Relaxed structures from a DFT study of these cases:
- tricarbonyl(1,3-cyclohexadiene)ruthenium adsorbed on a full inhibitor layer of acetylacetone (enol) (bound by Hacac + NH2* → C5H7O2* + NH3; 3.4 per nm²) on amorphous Si3N4 with 4.3 NH2 and 4.3 NH per nm²
- the reaction Ru(chd)(CO)3 → RuC9H8O3(NH2)* (in which the surface's Si-N bond parts, with what it took from the surface in brackets; Ru(chd)(CO)3 = tricarbonyl(1,3-cyclohexadiene)ruthenium) at a full inhibitor layer of acetylacetone (enol) (bound by Hacac + NH2* → C5H7O2* + NH3; 3.4 per nm²) on amorphous Si3N4 with 4.3 NH2 and 4.3 NH per nm²
- the reaction Ru(chd)(CO)3 → Ru(chd)(CO)2* + CO (Ru(chd)(CO)3 = tricarbonyl(1,3-cyclohexadiene)ruthenium) at a full inhibitor layer of acetylacetone (enol) (bound by Hacac + NH2* → C5H7O2* + NH3; 3.4 per nm²) on amorphous Si3N4 with 4.3 NH2 and 4.3 NH per nm²
- the reaction [C5H7O2]* + Ru(chd)(CO)3 → [C5H7O2]Ru(chd)(CO)2* + CO (Ru(chd)(CO)3 = tricarbonyl(1,3-cyclohexadiene)ruthenium) at a full inhibitor layer of acetylacetone (enol) (bound by Hacac + NH2* → C5H7O2* + NH3; 3.4 per nm²) on amorphous Si3N4 with 4.3 NH2 and 4.3 NH per nm²
- tricarbonyl(1,3-cyclohexadiene)ruthenium adsorbed on a full inhibitor layer of acetylacetone (enol) (bound by Hacac + NH2* → C5H7O2* + NH3; 3.4 per nm²), less one molecule per cell, on amorphous Si3N4 with 4.3 NH2 and 4.3 NH per nm²
- the reaction Ru(chd)(CO)3 → RuC9H8O3(NH2)* (in which the surface's Si-N bond parts, with what it took from the surface in brackets; Ru(chd)(CO)3 = tricarbonyl(1,3-cyclohexadiene)ruthenium) at a full inhibitor layer of acetylacetone (enol) (bound by Hacac + NH2* → C5H7O2* + NH3; 3.4 per nm²), less one molecule per cell, on amorphous Si3N4 with 4.3 NH2 and 4.3 NH per nm²
- the reaction [C5H7O2]* + Ru(chd)(CO)3 → [C5H7O2]Ru(chd)(CO)2* + CO (Ru(chd)(CO)3 = tricarbonyl(1,3-cyclohexadiene)ruthenium) at a full inhibitor layer of acetylacetone (enol) (bound by Hacac + NH2* → C5H7O2* + NH3; 3.4 per nm²), less one molecule per cell, on amorphous Si3N4 with 4.3 NH2 and 4.3 NH per nm²
- the reaction Ru(chd)(CO)3 → Ru(chd)(CO)2* + CO (Ru(chd)(CO)3 = tricarbonyl(1,3-cyclohexadiene)ruthenium) at a full inhibitor layer of acetylacetone (enol) (bound by Hacac + NH2* → C5H7O2* + NH3; 3.4 per nm²), less one molecule per cell, on amorphous Si3N4 with 4.3 NH2 and 4.3 NH per nm²

They can include metastable forms and reference structures, such as a clean host or a free molecule. Learned potentials proposed many of the starting structures, and made any amorphous part.

A slab (C24H51N43O9RuSi31), relaxed in r2SCAN+rVV10 with the first 39 atoms held:
159
Lattice="10.7284 0 0 0.5929 10.8538 0 0 0 32.5" pbc="T T F"
H 2.188 4.547 6
H 5.754 2.33 6.18
H 10.494 4.261 6.169
H 3.997 7.335 6.398
H 6.981 8.052 6.418
H 3.483 2.948 6.589
H 6.258 10.457 6.727
H 5.228 4.859 6.786
Si 1.007 4.577 6.898
H 1.956 8.568 7.009
H 10.335 1.802 7.179
N 3.734 6.919 7.282
Si 5.192 1.868 7.478
N 3.711 2.662 7.536
N 8.811 6.255 7.483
H 2.967 10.382 7.474
N 5.474 0.144 7.553
H 8.732 0.884 7.606
H 11.187 8.916 7.608
N 0.959 6.191 7.706
Si 7.428 7.49 7.714
N 8.138 0.096 7.828
Si 4.791 5.75 7.882
Si 2.231 7.385 7.867
N 10.335 8.554 8.019
N 1.193 3.546 8.275
Si 10.277 6.88 8.401
N 3.258 10.443 8.433
Si 10.619 2.415 8.501
N 6.178 6.616 8.522
Si 6.697 0.455 8.707
N 6.376 2.136 8.839
Si 2.889 3.427 8.774
Si 9.291 9.658 8.783
Si 8.696 4.95 8.914
N 7.897 8.588 8.904
N 9.094 3.269 8.985
N 3.942 4.813 9.137
N 2.371 7.853 9.543
Si 2.254 0.796 9.611
N 0.533 1.129 9.553
Si 3.484 9.264 9.634
Si 7.5 3.027 9.842
N 9.796 5.963 9.788
N 7.275 4.739 9.895
N 3.059 2.267 10.004
N 4.986 8.643 10.011
Si 6.645 8.919 10.038
Si 6.428 6.2 10.215
N 7.108 10.531 10.346
N 9.652 10.501 10.323
Si 3.934 5.097 10.824
N 3.417 10.568 10.803
Si 10.528 0.26 10.902
Si 1.965 7.075 11.107
N 7.05 7.588 11.09
N 5.015 6.294 11.237
N 2.315 5.346 11.313
N 7.797 2.455 11.46
Si 10.027 5.761 11.454
Si 8.427 10.335 11.519
Si 3.666 2.447 11.617
N 4.651 3.784 11.575
Si 4.705 7.955 11.621
N 11.104 7.065 11.733
N 0.965 9.696 11.662
N 10.525 4.127 11.816
N 3.039 7.993 12.137
N 4.746 1.265 12.23
Si 4.387 10.698 12.246
N 10.499 1.372 12.253
Si 9.44 2.781 12.3
H 5.159 3.988 12.433
Si 1.438 4.243 12.356
Si 10.646 8.566 12.447
N 8.958 8.861 12.4
Si 6.461 1.773 12.543
N 8.725 6.036 12.537
Si 7.914 7.513 12.534
N 2.23 2.708 12.604
N 5.289 9.279 12.599
N 7.394 0.391 12.904
Si 2.155 9.342 12.882
Si 1.284 1.369 13.197
H 8.549 5.308 13.223
N 2.955 10.829 13.317
H 5.225 9.032 13.594
H 3.741 6.118 13.715
H 7.816 10.662 13.712
N 6.195 2.893 13.808
N 9.039 3.261 13.901
O 1.276 4.893 13.898
O 6.947 7.554 13.911
N 0.889 8.731 13.898
H 3.89 4.384 14.021
H 6.963 3.441 14.17
H 9.756 3.769 14.422
H 8.659 2.562 14.524
H 5.486 2.691 14.496
C 3.584 5.335 14.46
H 1.048 7.972 14.55
O 0.673 1.61 14.714
C 2.15 5.259 14.841
H 9.124 0.682 14.901
H 9.335 8.213 14.995
O 4.328 8.302 15.003
C 7.283 7.691 15.202
H 4.213 5.547 15.321
H 9.042 6.493 15.279
C 8.715 7.501 15.546
H 2.852 2.895 15.562
H 10.556 10.207 15.613
H 3.158 1.166 15.732
C 9.222 0.125 15.833
C 1.133 1.697 15.964
C 2.578 2.005 16.132
O 10.222 4.79 16.076
C 1.738 5.549 16.102
C 4.946 8.204 16.067
H 8.858 10.529 16.099
C 6.369 7.966 16.176
C 0.402 5.389 16.648
H 8.884 7.643 16.611
H 2.502 5.909 16.78
C 9.676 0.993 16.967
C 0.283 1.528 17.008
H 2.83 2.156 17.18
H 6.771 7.981 17.181
H 3.142 8.468 17.183
C 4.207 8.352 17.373
O 8.886 1.129 17.922
H 4.578 9.23 17.91
H 0.641 1.802 17.992
C 10.923 5.999 18.011
H 0.51 7.047 18.012
H 4.386 7.492 18.024
H 9.883 5.916 18.311
O 7.652 4.816 18.473
H 0.82 5.483 18.745
C 8.148 3.864 18.906
C 1.579 9.989 19.157
Ru 8.866 2.345 19.747
O 2.355 10.592 19.708
C 10.607 2.977 19.978
H 7.165 0.036 20.071
O 0.907 3.41 20.295
H 10.142 10.501 20.643
C 7.705 0.73 20.706
H 6.139 2.25 20.774
C 9.083 0.542 21.044
C 7.151 1.977 21.047
C 8.101 2.884 21.663
H 7.757 3.904 21.807
C 9.568 0.983 22.412
H 10.659 1.018 22.411
C 8.982 2.357 22.78
H 9.783 3.076 22.965
H 9.283 0.234 23.161
H 8.401 2.294 23.708

A slab (C23H51N43O8RuSi31), relaxed in r2SCAN+rVV10 with the first 39 atoms held:
157
Lattice="10.7284 0 0 0.5929 10.8538 0 0 0 32.5" pbc="T T F"
H 2.188 4.547 6
H 5.754 2.33 6.18
H 10.494 4.261 6.169
H 3.997 7.335 6.398
H 6.981 8.052 6.418
H 3.483 2.948 6.589
H 6.258 10.457 6.727
H 5.228 4.859 6.786
Si 1.007 4.577 6.898
H 1.956 8.568 7.009
H 10.335 1.802 7.179
N 3.734 6.919 7.282
Si 5.192 1.868 7.478
N 3.711 2.662 7.536
N 8.811 6.255 7.483
H 2.967 10.382 7.474
N 5.474 0.144 7.553
H 8.732 0.884 7.606
H 11.187 8.916 7.608
N 0.959 6.191 7.706
Si 7.428 7.49 7.714
N 8.138 0.096 7.828
Si 4.791 5.75 7.882
Si 2.231 7.385 7.867
N 10.335 8.554 8.019
N 1.193 3.546 8.275
Si 10.277 6.88 8.401
N 3.258 10.443 8.433
Si 10.619 2.415 8.501
N 6.178 6.616 8.522
Si 6.697 0.455 8.707
N 6.376 2.136 8.839
Si 2.889 3.427 8.774
Si 9.291 9.658 8.783
Si 8.696 4.95 8.914
N 7.897 8.588 8.904
N 9.094 3.269 8.985
N 3.942 4.813 9.137
N 2.371 7.853 9.543
Si 2.254 0.796 9.611
N 0.533 1.131 9.556
Si 3.485 9.264 9.633
Si 7.5 3.027 9.842
N 9.795 5.964 9.788
N 7.275 4.739 9.895
N 3.062 2.266 10.002
N 4.986 8.643 10.011
Si 6.645 8.919 10.039
Si 6.428 6.2 10.214
N 7.108 10.531 10.347
N 9.652 10.501 10.324
Si 3.934 5.097 10.824
N 3.417 10.567 10.803
Si 10.529 0.261 10.905
Si 1.965 7.075 11.106
N 7.052 7.587 11.089
N 5.015 6.293 11.237
N 2.315 5.346 11.313
N 7.797 2.454 11.459
Si 10.026 5.761 11.454
Si 8.427 10.335 11.519
Si 3.668 2.447 11.616
N 4.653 3.784 11.575
Si 4.704 7.954 11.62
N 11.104 7.065 11.733
N 0.965 9.696 11.664
N 10.525 4.125 11.812
N 3.039 7.993 12.136
N 4.746 1.264 12.23
Si 4.387 10.698 12.244
N 10.5 1.372 12.259
Si 9.439 2.782 12.3
H 5.153 3.99 12.436
Si 1.437 4.241 12.353
Si 10.645 8.565 12.447
N 8.957 8.86 12.4
Si 6.462 1.772 12.543
N 8.727 6.038 12.541
Si 7.913 7.512 12.534
N 2.231 2.708 12.599
N 5.29 9.278 12.597
N 7.396 0.392 12.905
Si 2.155 9.341 12.882
Si 1.287 1.371 13.2
H 8.552 5.307 13.226
N 2.955 10.827 13.316
H 5.221 9.031 13.591
H 3.727 6.093 13.713
H 7.821 10.664 13.715
N 6.194 2.889 13.811
N 9.036 3.268 13.896
O 1.269 4.887 13.896
O 6.94 7.554 13.908
N 0.888 8.728 13.899
H 3.891 4.368 14.054
H 6.955 3.452 14.165
H 9.755 3.767 14.424
H 8.634 2.58 14.518
H 5.489 2.683 14.502
C 3.573 5.325 14.473
H 1.05 7.964 14.544
O 0.706 1.625 14.727
C 2.137 5.245 14.847
H 9.138 0.759 14.974
O 4.303 8.303 14.992
H 9.314 8.263 14.99
C 7.268 7.723 15.196
H 4.195 5.559 15.334
H 9.039 6.543 15.287
C 8.701 7.549 15.546
H 3.244 1.13 15.596
H 2.92 2.865 15.559
H 10.553 10.216 15.562
C 9.259 0.144 15.865
C 1.228 1.633 15.96
C 2.681 1.936 16.079
O 10.194 4.793 16.058
C 1.716 5.534 16.105
C 4.926 8.242 16.055
C 6.352 8.017 16.163
H 8.891 10.569 16.153
C 0.368 5.4 16.631
H 8.866 7.703 16.61
H 2.474 5.892 16.791
C 9.798 0.933 17.019
C 0.43 1.41 17.032
H 2.982 2.019 17.121
H 6.757 8.065 17.166
H 3.135 8.586 17.172
C 4.192 8.416 17.362
H 11.097 7.135 17.886
H 4.608 9.259 17.919
O 9.055 1.066 18.01
H 0.84 1.603 18.015
C 10.859 6.069 17.961
H 4.324 7.534 17.995
H 9.828 5.934 18.276
O 7.665 4.662 18.644
H 0.8 5.652 18.717
C 8.241 3.745 19.051
Ru 9.153 2.3 19.831
C 10.846 3.077 19.887
O 1.141 3.579 20.106
H 8.384 10.662 20.336
H 10.846 10.585 20.693
C 8.296 0.577 20.913
C 9.708 0.565 21.126
H 6.561 1.89 21.106
C 7.62 1.755 21.285
C 8.501 2.786 21.801
H 8.048 3.76 21.963
H 0.601 1.286 22.325
C 10.259 1.104 22.434
C 9.53 2.394 22.845
H 10.243 3.213 22.963
H 10.153 0.341 23.215
H 9.037 2.27 23.817
